Relaxed point defects in Zr2Mo2C3 (C2/m)

Each is one defect in a periodic cell, named by the atoms that it adds and removes. Nearby atoms may have rearranged, and its site needn't be the most stable one. Unless it was free, the lattice is the bulk crystal's, which may come from another functional.

Rh in place of one Mo atom (C27Mo17RhZr18), relaxed in r2SCAN:
63
Lattice="0 -9.611 0 -7.2051 4.8055 5.2328 -9.3202 0 -5.193" pbc="T T T"
C -9.308 -6.412 -5.182
C -9.308 -3.195 -5.182
Mo -8.225 -6.403 -3.424
Mo -8.225 -3.204 -3.424
Rh -8.28 0.002 -3.436
Mo -6.58 -8.041 -1.774
Mo -12.077 -6.403 -1.75
Mo -6.578 -4.803 -1.753
Mo -12.077 -3.204 -1.75
Mo -6.581 -1.566 -1.774
Mo -12.089 0.002 -1.757
C -2.349 -8.012 -1.303
C -7.875 -6.413 -1.305
C -13.384 -4.803 -1.264
C -2.355 -4.803 -1.309
C -7.875 -3.193 -1.305
C -13.375 -1.602 -1.28
C -2.349 -1.595 -1.303
C -7.878 0.002 -1.299
C -13.375 1.607 -1.28
Zr -3.986 -6.409 -0.809
Zr -9.484 -4.803 -0.774
Zr -14.976 -3.197 -0.757
Zr -3.986 -3.197 -0.809
Zr -9.474 -1.597 -0.792
Zr -14.996 0.002 -0.793
Zr -3.971 0.002 -0.802
Zr -9.474 1.601 -0.792
Zr -14.976 3.202 -0.757
C -5.513 -8.012 0.002
C -11.018 -6.399 0.034
C -5.508 -4.803 0.015
C -11.018 -3.208 0.034
C -5.513 -1.594 0.002
C -11.009 0.002 0.014
Zr -1.521 -8.007 0.83
Zr -7.041 -6.403 0.826
Zr -1.545 -4.803 0.803
Zr -7.041 -3.204 0.826
Zr -12.513 -1.585 0.833
Zr -1.522 -1.6 0.829
Zr -12.513 1.59 0.833
Zr -12.575 -4.803 0.87
Zr -7.025 0.002 0.866
C -3.142 -6.405 1.319
C -8.661 -4.803 1.345
C -3.143 -3.201 1.319
C -8.659 -1.598 1.333
C -14.142 0.002 1.347
C -3.14 0.002 1.323
C -8.659 1.602 1.333
C -14.141 -3.131 1.364
C -14.142 3.136 1.364
Mo -4.436 -4.803 1.794
Mo -9.957 -3.193 1.811
Mo -4.441 -1.6 1.792
Mo -9.959 0.002 1.816
Mo -4.44 1.605 1.792
Mo -9.957 3.198 1.811
Mo -8.257 -4.803 3.473
Mo -8.259 -1.599 3.453
Mo -8.26 1.603 3.453
C -7.221 -4.803 5.211

Rh in place of one C atom (C26Mo18RhZr18), relaxed in r2SCAN:
63
Lattice="0 -9.611 0 -7.2051 4.8055 5.2328 -9.3202 0 -5.193" pbc="T T T"
C -9.315 0 -5.151
Mo -8.293 -6.387 -3.438
Mo -8.293 -3.224 -3.438
Mo -8.265 0 -3.443
Mo -6.395 -7.597 -1.984
Mo -6.395 -2.014 -1.984
Mo -12.09 -6.411 -1.775
Mo -6.51 -4.806 -1.785
Mo -12.09 -3.2 -1.775
Mo -12.021 0 -1.776
C -2.393 -8.03 -1.285
C -7.898 -6.351 -1.313
C -13.392 -4.806 -1.302
C -2.399 -4.806 -1.282
C -7.898 -3.26 -1.313
C -13.38 -1.596 -1.33
C -2.393 -1.581 -1.285
C -13.38 1.596 -1.33
Rh -6.898 0 -0.941
Zr -3.999 -6.408 -0.763
Zr -9.486 -4.806 -0.801
Zr -15.013 -3.199 -0.808
Zr -3.999 -3.203 -0.763
Zr -9.479 -1.633 -0.792
Zr -15.007 0 -0.806
Zr -3.997 0 -0.823
Zr -9.479 1.633 -0.792
Zr -15.013 3.199 -0.808
C -11.012 -6.421 -0.003
C -0.035 -6.409 -0.012
C -5.536 -4.806 0.027
C -11.012 -3.19 -0.003
C -0.035 -3.202 -0.012
C -5.59 -1.58 -0.004
C -10.979 0 -0.001
C -5.59 1.58 -0.004
Zr -1.559 -8.008 0.838
Zr -7.089 -6.421 0.824
Zr -12.558 -4.806 0.796
Zr -1.562 -4.806 0.836
Zr -7.089 -3.19 0.824
Zr -12.551 -1.575 0.757
Zr -1.559 -1.603 0.838
Zr -12.551 1.575 0.757
C -3.175 -6.386 1.331
C -14.186 -3.194 1.27
C -3.175 -3.225 1.331
C -14.181 0 1.303
C -3.176 0 1.306
C -14.186 3.194 1.27
C -8.706 -4.806 1.353
C -8.696 -1.607 1.358
Zr -7.035 0 1.441
C -8.696 1.607 1.358
Mo -4.491 -4.806 1.79
Mo -10.017 -3.206 1.831
Mo -4.464 -1.58 1.793
Mo -9.999 0 1.798
Mo -4.464 1.58 1.793
Mo -10.017 3.206 1.831
Mo -8.288 -4.806 3.465
Mo -8.323 -1.617 3.503
Mo -8.323 1.617 3.503

Ag in place of one Zr atom (AgC27Mo18Zr17), relaxed in r2SCAN:
63
Lattice="0 -9.611 0 -7.2051 4.8055 5.2328 -9.3202 0 -5.193" pbc="T T T"
C -7.022 -7.958 -3.873
C -7.022 -1.649 -3.873
Mo -8.184 0.002 -3.455
Mo -8.285 -6.373 -3.436
Mo -8.285 -3.234 -3.436
Mo -6.581 -7.973 -1.778
Mo -6.549 -4.803 -1.791
Mo -6.581 -1.634 -1.778
Mo -12.104 -6.357 -1.713
Mo -12.103 -3.249 -1.712
Mo -12.117 0.002 -1.724
C -7.872 -6.399 -1.313
C -13.395 -4.803 -1.337
C -7.872 -3.208 -1.313
C -13.386 -1.613 -1.279
C -7.862 0.002 -1.321
C -13.385 1.617 -1.279
Zr -3.976 -6.414 -0.823
Zr -9.482 -4.803 -0.814
Zr -14.981 -3.207 -0.779
Zr -3.976 -3.193 -0.824
Zr -9.464 -1.582 -0.82
Zr -15.006 0.002 -0.78
Zr -3.961 0.002 -0.769
Zr -9.464 1.586 -0.821
Zr -14.981 3.212 -0.778
C -5.5 -8.003 0.006
C -10.99 -6.416 0.003
C -5.51 -4.803 -0.02
C -10.99 -3.19 0.003
C -5.5 -1.604 0.006
C -11.036 0.002 0.027
Zr -1.531 -8.009 0.813
Zr -7.04 -6.403 0.811
Zr -1.552 -4.803 0.803
Zr -7.04 -3.204 0.811
Zr -12.533 -1.657 0.841
Zr -1.531 -1.598 0.813
Zr -7.025 0.002 0.811
Zr -12.533 1.661 0.841
C -3.148 -6.404 1.331
C -8.649 -4.803 1.32
C -3.148 -3.203 1.331
C -8.645 -1.59 1.31
C -14.176 0.002 1.335
C -3.139 0.002 1.344
C -8.645 1.594 1.31
Ag -12.282 -4.804 1.609
Mo -4.46 -4.803 1.736
Mo -9.935 -3.18 1.767
Mo -4.446 -1.61 1.796
Mo -9.963 0.002 1.805
Mo -4.446 1.614 1.796
Mo -9.935 3.184 1.767
Mo -8.262 -4.803 3.442
Mo -8.267 -1.594 3.435
Mo -8.266 1.598 3.435
C -9.562 -3.207 3.915
C -9.563 0.002 3.912
C -9.561 3.211 3.915
C -7.193 -4.803 5.222
C -7.216 -1.598 5.219
C -7.216 1.602 5.219

Ag in place of one Mo atom (AgC27Mo17Zr18), relaxed in r2SCAN:
63
Lattice="0 -9.611 0 -7.2051 4.8055 5.2328 -9.3202 0 -5.193" pbc="T T T"
C -9.3 -6.412 -5.176
C -9.3 -3.194 -5.176
Mo -8.179 -6.395 -3.439
Mo -8.18 -3.211 -3.439
Ag -8.565 0.003 -3.299
Mo -6.575 -8.057 -1.762
Mo -6.556 -4.803 -1.753
Mo -6.575 -1.549 -1.762
Mo -12.057 0.002 -1.765
Mo -12.083 -6.405 -1.747
Mo -12.083 -3.202 -1.747
C -2.368 -8.002 -1.314
C -7.866 -6.412 -1.314
C -13.389 -4.803 -1.253
C -2.352 -4.804 -1.297
C -7.866 -3.194 -1.314
C -13.363 -1.599 -1.285
C -2.368 -1.605 -1.314
C -13.363 1.603 -1.285
C -7.842 0.002 -1.211
Zr -3.984 -6.408 -0.807
Zr -9.48 -4.803 -0.785
Zr -3.983 -3.199 -0.807
Zr -9.46 -1.607 -0.76
Zr -14.989 0.002 -0.814
Zr -3.982 0.002 -0.8
Zr -9.46 1.612 -0.76
Zr -14.991 -3.212 -0.738
Zr -14.991 3.216 -0.738
C -11.015 -6.396 0.024
C -5.505 -4.803 0.019
C -11.015 -3.21 0.024
C -5.514 -1.591 0.007
C -10.991 0.002 0.009
C -5.514 1.595 0.007
Zr -1.54 -8.005 0.782
Zr -7.041 -6.398 0.819
Zr -1.541 -4.803 0.816
Zr -7.041 -3.208 0.819
Zr -12.484 -1.576 0.818
Zr -1.54 -1.602 0.782
Zr -12.484 1.581 0.818
Zr -12.574 -4.803 0.878
Zr -7.012 0.002 0.907
C -3.14 -6.4 1.318
C -8.665 -4.803 1.301
C -3.139 -3.207 1.318
C -8.652 -1.597 1.341
C -14.126 0.002 1.342
C -3.146 0.002 1.313
C -8.652 1.602 1.341
C -14.098 -3.073 1.366
C -14.098 3.078 1.366
Mo -4.442 -4.804 1.797
Mo -9.956 -3.188 1.808
Mo -4.439 -1.602 1.801
Mo -9.96 0.002 1.83
Mo -4.439 1.606 1.801
Mo -9.956 3.193 1.808
Mo -8.323 -4.803 3.404
Mo -8.257 -1.588 3.453
Mo -8.257 1.592 3.452
C -7.244 -4.804 5.103

Ag in place of one C atom (AgC26Mo18Zr18), relaxed in r2SCAN:
63
Lattice="0 -9.611 0 -7.2051 4.8055 5.2328 -9.3202 0 -5.193" pbc="T T T"
Mo -8.307 0.002 -3.548
Mo -8.277 -6.401 -3.435
Mo -8.277 -3.206 -3.435
Mo -6.3 -7.625 -1.877
Mo -6.301 -1.982 -1.877
Mo -12.11 -6.396 -1.755
Mo -6.48 -4.803 -1.787
Mo -12.11 -3.211 -1.755
Mo -12.045 0.002 -1.768
C -2.371 -8.019 -1.288
C -7.869 -6.375 -1.321
C -13.4 -4.803 -1.287
C -2.348 -4.803 -1.299
C -7.869 -3.232 -1.321
C -13.373 -1.596 -1.311
C -2.371 -1.588 -1.288
C -13.373 1.6 -1.311
Ag -7.586 0.003 -1.059
Zr -3.942 -6.383 -0.768
Zr -9.463 -4.803 -0.797
Zr -14.997 -3.192 -0.816
Zr -3.942 -3.224 -0.768
Zr -9.619 -1.717 -0.793
Zr -14.997 0.002 -0.814
Zr -4.003 0.002 -0.792
Zr -9.619 1.721 -0.793
Zr -14.996 3.196 -0.816
C -5.514 -7.984 -0.016
C -11.039 -6.388 0.038
C -5.506 -4.803 0.028
C -11.039 -3.219 0.038
C -5.514 -1.622 -0.016
C -10.986 0.002 0.012
Zr -1.546 -8.002 0.827
Zr -7.072 -6.413 0.818
Zr -12.568 -4.803 0.843
Zr -1.527 -4.803 0.828
Zr -7.072 -3.194 0.819
Zr -12.557 -1.578 0.808
Zr -1.546 -1.604 0.827
Zr -12.557 1.582 0.808
C -3.143 -6.384 1.346
C -8.692 -4.803 1.336
C -14.186 -3.197 1.323
C -3.143 -3.222 1.345
C -8.664 -1.606 1.325
C -14.181 0.002 1.313
C -3.156 0.002 1.317
C -8.664 1.61 1.324
C -14.186 3.201 1.323
Zr -6.932 0.002 1.369
Mo -4.472 -4.803 1.785
Mo -9.99 -3.201 1.843
Mo -4.453 -1.586 1.791
Mo -9.936 0.002 1.777
Mo -4.453 1.591 1.792
Mo -9.99 3.205 1.843
Mo -8.292 -4.803 3.448
Mo -8.278 -1.602 3.471
Mo -8.277 1.607 3.471
C -7.217 -4.803 5.21
C -7.216 -1.603 5.225
C -7.216 1.607 5.225

Bi in place of one Zr atom (BiC27Mo18Zr17), relaxed in r2SCAN:
63
Lattice="0 -9.611 0 -7.2051 4.8055 5.2328 -9.3202 0 -5.193" pbc="T T T"
C -7.082 -7.971 -3.856
C -7.082 -1.635 -3.856
Mo -8.306 -6.378 -3.417
Mo -8.306 -3.228 -3.417
Mo -8.326 0.002 -3.411
Mo -6.603 -7.99 -1.754
Mo -6.567 -4.803 -1.783
Mo -6.603 -1.617 -1.754
Mo -12.093 -6.379 -1.741
Mo -12.093 -3.228 -1.741
Mo -12.098 0.002 -1.736
C -7.875 -6.392 -1.303
C -13.385 -4.803 -1.336
C -7.875 -3.215 -1.303
C -13.379 -1.615 -1.275
C -7.875 0.002 -1.295
C -13.379 1.619 -1.275
Zr -3.974 -6.411 -0.827
Zr -9.474 -4.803 -0.811
Zr -14.988 -3.213 -0.764
Zr -3.974 -3.195 -0.827
Zr -9.472 -1.583 -0.807
Zr -14.993 0.002 -0.77
Zr -3.963 0.002 -0.785
Zr -9.472 1.587 -0.806
Zr -14.989 3.217 -0.764
C -0.016 -9.609 -0.007
C -5.5 -8.006 0.008
C -10.959 -6.447 -0.036
C -5.503 -4.803 -0.025
C -10.959 -3.159 -0.036
C -5.501 -1.601 0.008
C -11.034 0.002 0.037
Zr -1.544 -8.005 0.805
Zr -7.02 -6.402 0.812
Zr -1.554 -4.803 0.799
Zr -7.02 -3.204 0.813
Zr -12.547 -1.627 0.839
Zr -1.544 -1.602 0.805
Zr -7.018 0.002 0.831
Zr -12.547 1.631 0.839
C -3.155 -6.403 1.315
C -8.619 -4.803 1.318
C -3.155 -3.204 1.315
C -8.62 -1.572 1.315
C -14.171 0.002 1.347
C -3.15 0.002 1.334
C -8.62 1.576 1.315
Bi -12.272 -4.803 1.457
Mo -4.452 -4.803 1.742
Mo -9.87 -3.171 1.778
Mo -4.448 -1.606 1.796
Mo -9.937 0.002 1.794
Mo -4.448 1.611 1.796
Mo -9.87 3.176 1.778
Mo -8.246 -4.803 3.442
Mo -8.251 -1.589 3.444
Mo -8.251 1.593 3.444
C -9.551 -3.202 3.907
C -9.561 0.002 3.909
C -9.551 3.206 3.907
C -7.215 -1.595 5.226
C -7.215 1.599 5.226

Bi in place of one Mo atom (BiC27Mo17Zr18), relaxed in r2SCAN:
63
Lattice="0 -9.611 0 -7.2051 4.8055 5.2328 -9.3202 0 -5.193" pbc="T T T"
Mo -8.18 -6.431 -3.435
Mo -8.18 -3.18 -3.435
Bi -8.957 0 -3.145
Mo -6.551 -4.806 -1.761
Mo -12.036 0 -1.764
Mo -6.513 -8.024 -1.739
Mo -12.086 -6.405 -1.747
Mo -12.086 -3.206 -1.747
Mo -6.513 -1.587 -1.739
C -7.853 -6.41 -1.311
C -13.379 -4.806 -1.268
C -2.354 -4.806 -1.295
C -7.853 -3.201 -1.311
C -13.35 -1.593 -1.28
C -13.35 1.593 -1.28
C -7.743 0 -1.155
Zr -3.985 -6.4 -0.808
Zr -9.48 -4.806 -0.798
Zr -14.986 -3.203 -0.789
Zr -3.985 -3.211 -0.808
Zr -14.983 0 -0.799
Zr -3.982 0 -0.803
Zr -14.986 3.203 -0.789
Zr -9.462 -1.642 -0.713
Zr -9.462 1.642 -0.713
C -11.028 -6.394 0.02
C -5.506 -4.806 0.019
C -11.028 -3.217 0.02
C -16.504 -1.608 0.044
C -5.504 -1.599 0.033
C -10.989 0 0.029
C -16.504 1.608 0.044
C -5.504 1.599 0.033
Zr -1.587 -7.963 0.729
Zr -1.587 -1.648 0.729
Zr -7.039 -6.396 0.829
Zr -1.53 -4.806 0.806
Zr -7.039 -3.215 0.829
Zr -12.493 -1.577 0.824
Zr -12.493 1.577 0.824
Zr -12.594 -4.806 0.879
Zr -6.999 0 0.918
C -3.14 -6.386 1.312
C -8.676 -4.806 1.282
C -3.14 -3.225 1.312
C -14.14 0 1.342
C -3.15 0 1.298
C -14.102 -3.097 1.357
C -8.638 -1.604 1.353
C -8.638 1.604 1.353
C -14.102 3.097 1.357
Mo -4.445 -4.806 1.789
Mo -9.965 -3.193 1.795
Mo -4.428 -1.603 1.806
Mo -9.944 0 1.821
Mo -4.428 1.603 1.806
Mo -9.965 3.193 1.795
Mo -8.35 -4.806 3.374
Mo -8.269 -1.591 3.435
Mo -8.269 1.591 3.435
C -9.602 -3.191 3.892
C -9.602 3.191 3.892
C -7.206 -4.806 4.987

Bi in place of one C atom (BiC26Mo18Zr18), relaxed in r2SCAN:
63
Lattice="0 -9.611 0 -7.2051 4.8055 5.2328 -9.3202 0 -5.193" pbc="T T T"
Mo -8.247 0 -3.638
Mo -8.27 -6.395 -3.443
Mo -8.27 -3.216 -3.443
Mo -6.235 -7.61 -1.919
Mo -6.235 -2.001 -1.919
Mo -12.111 -6.398 -1.757
Mo -6.481 -4.806 -1.78
Mo -12.111 -3.213 -1.757
Mo -12.081 0 -1.764
C -2.38 -8.024 -1.274
C -7.865 -6.37 -1.325
C -13.4 -4.806 -1.299
C -2.356 -4.806 -1.272
C -7.865 -3.241 -1.325
C -13.386 -1.597 -1.314
C -2.38 -1.587 -1.274
C -13.386 1.597 -1.314
Bi -7.604 0 -1.14
Zr -9.462 -4.806 -0.805
Zr -15.006 -3.179 -0.849
Zr -9.64 -1.741 -0.759
Zr -15.005 0 -0.815
Zr -4.001 0 -0.785
Zr -9.64 1.741 -0.759
Zr -15.006 3.179 -0.849
Zr -3.935 -6.384 -0.743
Zr -3.935 -3.227 -0.743
C -5.489 -7.96 0.006
C -11.058 -6.38 0.042
C -0.015 -6.41 -0.006
C -5.515 -4.806 0.035
C -11.058 -3.231 0.042
C -0.015 -3.201 -0.006
C -5.489 -1.651 0.006
C -11.007 0 0.01
Zr -1.536 -8.012 0.83
Zr -7.08 -6.41 0.823
Zr -12.558 -4.806 0.817
Zr -7.08 -3.201 0.823
Zr -12.565 -1.578 0.788
Zr -1.536 -1.599 0.83
Zr -12.565 1.578 0.788
Zr -1.52 -4.806 0.853
C -8.706 -4.806 1.327
C -14.174 -3.17 1.274
C -14.19 0 1.308
C -3.147 0 1.32
C -14.174 3.17 1.274
C -3.137 -6.395 1.353
C -3.137 -3.216 1.353
C -8.694 -1.605 1.357
Zr -6.986 0 1.425
C -8.694 1.605 1.357
Mo -4.468 -4.806 1.789
Mo -4.447 -1.593 1.782
Mo -9.998 0 1.823
Mo -4.447 1.593 1.782
Mo -10.018 -3.204 1.859
Mo -10.018 3.204 1.859
Mo -8.323 -4.806 3.431
Mo -8.301 -1.606 3.493
Mo -8.301 1.606 3.493
C -7.22 -4.806 5.152

Ti in place of one Zr atom (C27Mo18TiZr17), relaxed in r2SCAN:
63
Lattice="0 -9.611 0 -7.2051 4.8055 5.2328 -9.3202 0 -5.193" pbc="T T T"
Mo -8.228 -6.415 -3.424
Mo -8.228 -3.192 -3.424
Mo -8.209 0.002 -3.429
Mo -6.559 -8.008 -1.772
Mo -6.553 -4.803 -1.768
Mo -6.559 -1.599 -1.772
Mo -12.071 -6.398 -1.743
Mo -12.071 -3.209 -1.743
Mo -12.075 0.002 -1.742
C -2.359 -8.009 -1.297
C -7.857 -6.41 -1.298
C -13.361 -4.803 -1.256
C -2.355 -4.803 -1.299
C -7.857 -3.197 -1.298
C -13.368 -1.604 -1.281
C -2.359 -1.598 -1.298
C -7.869 0.002 -1.301
C -13.368 1.609 -1.281
Zr -3.972 -6.406 -0.792
Zr -9.482 -4.803 -0.792
Zr -14.988 -3.203 -0.784
Zr -3.972 -3.201 -0.792
Zr -9.482 -1.603 -0.791
Zr -14.985 0.002 -0.777
Zr -3.968 0.002 -0.779
Zr -9.482 1.608 -0.791
Zr -14.988 3.207 -0.784
C -16.514 -4.803 0.042
C -5.505 -4.803 0.024
C -16.516 -1.602 0.04
C -5.509 -1.598 0.019
C -11.017 0.002 0.031
C -16.516 1.606 0.04
C -5.509 1.603 0.019
C -11.047 -6.363 0.052
C -11.047 -3.244 0.052
Ti -12.603 -4.803 0.715
Zr -1.521 -8.007 0.827
Zr -7.046 -6.405 0.832
Zr -1.519 -4.803 0.828
Zr -7.046 -3.202 0.832
Zr -12.539 -1.626 0.842
Zr -1.521 -1.599 0.827
Zr -7.049 0.002 0.829
Zr -12.539 1.631 0.842
C -3.144 -6.405 1.332
C -8.666 -4.803 1.336
C -14.109 -3.248 1.33
C -3.144 -3.202 1.332
C -8.673 -1.607 1.34
C -14.154 0.002 1.346
C -3.144 0.002 1.333
C -8.673 1.612 1.34
C -14.109 3.253 1.33
Mo -4.449 -4.803 1.804
Mo -9.976 -3.209 1.808
Mo -4.448 -1.603 1.796
Mo -9.973 0.002 1.814
Mo -4.448 1.608 1.796
Mo -9.976 3.213 1.808
Mo -8.271 -4.803 3.46
Mo -8.272 -1.604 3.458
Mo -8.272 1.609 3.458

Ti in place of one Mo atom (C27Mo17TiZr18), relaxed in r2SCAN:
63
Lattice="0 -9.611 0 -7.2051 4.8055 5.2328 -9.3202 0 -5.193" pbc="T T T"
C -9.324 -6.405 -5.188
C -9.324 -3.206 -5.188
C -6.97 -8.005 -3.869
C -6.97 -1.606 -3.869
Mo -8.254 -6.403 -3.421
Mo -8.254 -3.208 -3.421
Ti -8.301 0 -3.409
Mo -6.552 -8.005 -1.767
Mo -6.556 -4.806 -1.771
Mo -6.552 -1.606 -1.767
Mo -12.092 -6.41 -1.74
Mo -12.092 -3.201 -1.74
Mo -12.066 0 -1.747
C -2.362 -8.004 -1.312
C -7.863 -6.406 -1.304
C -13.383 -4.806 -1.275
C -2.36 -4.806 -1.305
C -7.863 -3.205 -1.304
C -13.374 -1.6 -1.275
C -2.362 -1.607 -1.312
C -7.847 0 -1.307
C -13.374 1.6 -1.275
Zr -3.974 -6.408 -0.799
Zr -9.482 -4.806 -0.788
Zr -15.006 -3.208 -0.767
Zr -3.974 -3.203 -0.799
Zr -9.476 -1.606 -0.791
Zr -14.993 0 -0.778
Zr -3.971 0 -0.796
Zr -9.476 1.606 -0.791
Zr -15.006 3.208 -0.767
C -11.021 -6.405 0.025
C -5.507 -4.806 0.013
C -11.021 -3.206 0.025
C -5.508 -1.596 0.014
C -11.005 0 0.026
C -0.01 0 -0.002
C -5.508 1.596 0.014
Zr -1.535 -8.011 0.803
Zr -7.04 -6.408 0.822
Zr -1.55 -4.806 0.815
Zr -7.04 -3.203 0.822
Zr -12.539 -1.595 0.843
Zr -1.535 -1.6 0.803
Zr -7.031 0 0.831
Zr -12.539 1.595 0.843
Zr -12.552 -4.806 0.851
C -3.154 -6.401 1.327
C -8.657 -4.806 1.319
C -3.154 -3.21 1.327
C -8.649 -1.6 1.331
C -14.164 0 1.348
C -3.151 0 1.322
C -8.649 1.6 1.331
Mo -4.466 -4.806 1.799
Mo -9.949 -3.2 1.803
Mo -4.449 -1.601 1.803
Mo -9.945 0 1.802
Mo -4.449 1.601 1.803
Mo -9.949 3.2 1.803
Mo -8.283 -4.806 3.419
Mo -8.264 -1.601 3.451
Mo -8.264 1.601 3.451

Ti in place of one C atom (C26Mo18TiZr18), relaxed in r2SCAN:
63
Lattice="0 -9.611 0 -7.2051 4.8055 5.2328 -9.3202 0 -5.193" pbc="T T T"
C -9.33 0 -5.166
Mo -8.303 -6.41 -3.445
Mo -8.303 -3.201 -3.445
Mo -8.322 0 -3.394
Mo -6.429 -7.82 -1.93
Mo -6.429 -1.791 -1.93
Mo -12.098 -6.392 -1.767
Mo -6.544 -4.806 -1.805
Mo -12.098 -3.219 -1.767
Mo -12.044 0 -1.782
C -7.859 -6.39 -1.352
C -7.859 -3.221 -1.352
C -2.391 -8.035 -1.323
C -13.408 -4.806 -1.301
C -2.42 -4.806 -1.339
C -13.372 -1.606 -1.297
C -2.391 -1.577 -1.323
C -13.372 1.606 -1.297
Zr -9.586 -1.681 -0.906
Zr -9.586 1.681 -0.906
Zr -4.015 -6.419 -0.807
Zr -9.47 -4.806 -0.817
Zr -15.018 -3.201 -0.795
Zr -4.015 -3.192 -0.807
Zr -14.987 0 -0.751
Zr -4.024 0 -0.83
Zr -15.018 3.201 -0.795
Ti -7.265 0 -0.424
C -11.022 -6.397 0.008
C -0.04 -6.41 -0.022
C -5.526 -4.806 0.001
C -11.022 -3.214 0.008
C -0.04 -3.201 -0.022
C -5.604 -1.513 0.031
C -11.005 0 -0.007
C -5.604 1.513 0.031
Zr -1.557 -8.004 0.815
Zr -7.056 -6.451 0.763
Zr -12.566 -4.806 0.822
Zr -1.566 -4.806 0.812
Zr -7.056 -3.16 0.763
Zr -12.559 -1.596 0.808
Zr -1.557 -1.607 0.815
Zr -12.559 1.596 0.808
C -3.17 -6.373 1.303
C -8.673 -4.806 1.322
C -14.211 -3.209 1.293
C -3.17 -3.238 1.303
C -8.607 -1.552 1.256
C -14.17 0 1.333
C -3.15 0 1.293
C -8.607 1.552 1.256
C -14.211 3.209 1.293
Mo -9.892 0 1.689
Zr -6.797 0 1.73
Mo -4.487 -4.806 1.765
Mo -9.956 -3.203 1.784
Mo -4.401 -1.596 1.816
Mo -4.401 1.596 1.816
Mo -9.956 3.203 1.784
Mo -8.281 -4.806 3.443
Mo -8.322 -1.605 3.471
Mo -8.322 1.605 3.471

Mg in place of one Zr atom (C27MgMo18Zr17), relaxed in r2SCAN:
63
Lattice="0 -9.611 0 -7.2051 4.8055 5.2328 -9.3202 0 -5.193" pbc="T T T"
C -6.975 -7.997 -3.877
C -6.975 -1.614 -3.877
Mo -8.264 -6.394 -3.425
Mo -8.264 -3.217 -3.425
Mo -8.212 0 -3.436
Mo -6.56 -7.994 -1.785
Mo -6.555 -4.806 -1.778
Mo -6.56 -1.617 -1.785
Mo -12.1 -6.38 -1.714
Mo -12.1 -3.231 -1.714
Mo -12.1 0 -1.73
C -2.357 -8.012 -1.306
C -7.862 -6.412 -1.304
C -13.392 -4.806 -1.314
C -2.361 -4.806 -1.307
C -7.862 -3.199 -1.304
C -13.384 -1.606 -1.278
C -2.357 -1.599 -1.306
C -7.856 0 -1.312
C -13.384 1.606 -1.278
Zr -3.977 -6.413 -0.805
Zr -9.478 -4.806 -0.802
Zr -14.988 -3.207 -0.767
Zr -3.977 -3.198 -0.805
Zr -9.472 -1.594 -0.805
Zr -15.005 0 -0.773
Zr -3.967 0 -0.775
Zr -9.472 1.594 -0.805
Zr -14.988 3.207 -0.767
C -5.504 -8.008 0.016
C -0.007 -6.407 -0.002
C -5.514 -4.806 -0.002
C -11.013 -3.205 0.03
C -0.007 -3.204 -0.002
C -5.504 -1.603 0.016
C -11.024 0 0.03
C -11.013 3.205 0.03
Zr -1.532 -8.01 0.826
Zr -7.048 -6.406 0.822
Zr -1.543 -4.806 0.82
Zr -7.048 -3.205 0.822
Zr -12.541 -1.624 0.843
Zr -1.532 -1.601 0.826
Zr -7.036 0 0.818
Zr -12.541 1.624 0.843
Mg -12.502 -4.806 0.891
C -3.148 -6.407 1.34
C -8.664 -4.806 1.333
C -3.148 -3.204 1.34
C -8.656 -1.606 1.329
C -14.168 0 1.341
C -3.148 0 1.339
C -8.656 1.606 1.329
Mo -4.456 -4.806 1.765
Mo -9.967 -3.193 1.787
Mo -4.451 -1.607 1.798
Mo -9.959 0 1.812
Mo -4.451 1.607 1.798
Mo -9.967 3.193 1.787
Mo -8.267 -4.806 3.454
Mo -8.269 -1.6 3.454
Mo -8.269 1.6 3.454
C -7.201 -4.806 5.229

Mg in place of one Mo atom (C27MgMo17Zr18), relaxed in r2SCAN:
63
Lattice="0 -9.611 0 -7.2051 4.8055 5.2328 -9.3202 0 -5.193" pbc="T T T"
C -9.31 -6.408 -5.18
C -9.31 -3.198 -5.181
Mo -8.206 -6.409 -3.434
Mo -8.206 -3.198 -3.434
Mg -8.4 0.002 -3.369
Mo -6.558 -8.034 -1.757
Mo -6.552 -4.803 -1.763
Mo -6.558 -1.573 -1.757
Mo -12.053 0.002 -1.752
Mo -12.088 -6.402 -1.74
Mo -12.088 -3.205 -1.74
C -2.369 -7.997 -1.317
C -7.863 -6.409 -1.31
C -13.391 -4.803 -1.261
C -2.356 -4.803 -1.298
C -7.863 -3.198 -1.31
C -13.364 -1.598 -1.277
C -2.369 -1.609 -1.317
C -13.364 1.603 -1.277
C -7.832 0.002 -1.249
Zr -3.979 -6.407 -0.804
Zr -9.477 -4.803 -0.784
Zr -15.01 -3.214 -0.753
Zr -3.979 -3.199 -0.804
Zr -9.461 -1.608 -0.766
Zr -14.989 0.002 -0.794
Zr -3.978 0.002 -0.793
Zr -9.462 1.613 -0.766
Zr -15.01 3.219 -0.753
C -11.019 -6.397 0.025
C -5.504 -4.803 0.018
C -11.019 -3.21 0.025
C -5.509 -1.588 0.017
C -10.994 0.002 0.016
C -5.509 1.592 0.017
Zr -1.537 -8.008 0.777
Zr -7.04 -6.402 0.821
Zr -1.55 -4.803 0.814
Zr -7.04 -3.205 0.821
Zr -12.501 -1.587 0.829
Zr -1.537 -1.598 0.777
Zr -12.501 1.591 0.829
Zr -12.575 -4.803 0.872
Zr -7.013 0.002 0.879
C -3.145 -6.395 1.322
C -8.663 -4.803 1.302
C -3.145 -3.212 1.322
C -8.648 -1.596 1.339
C -3.143 0.002 1.318
C -8.648 1.601 1.339
C -14.131 -3.114 1.372
C -14.144 0.002 1.35
C -14.131 3.118 1.372
Mo -4.457 -4.803 1.797
Mo -9.953 -3.19 1.807
Mo -4.435 -1.602 1.81
Mo -9.957 0.002 1.818
Mo -4.435 1.606 1.81
Mo -9.952 3.194 1.807
Mo -8.318 -4.803 3.395
Mo -8.259 -1.59 3.45
Mo -8.259 1.594 3.45
C -7.238 -4.803 5.154
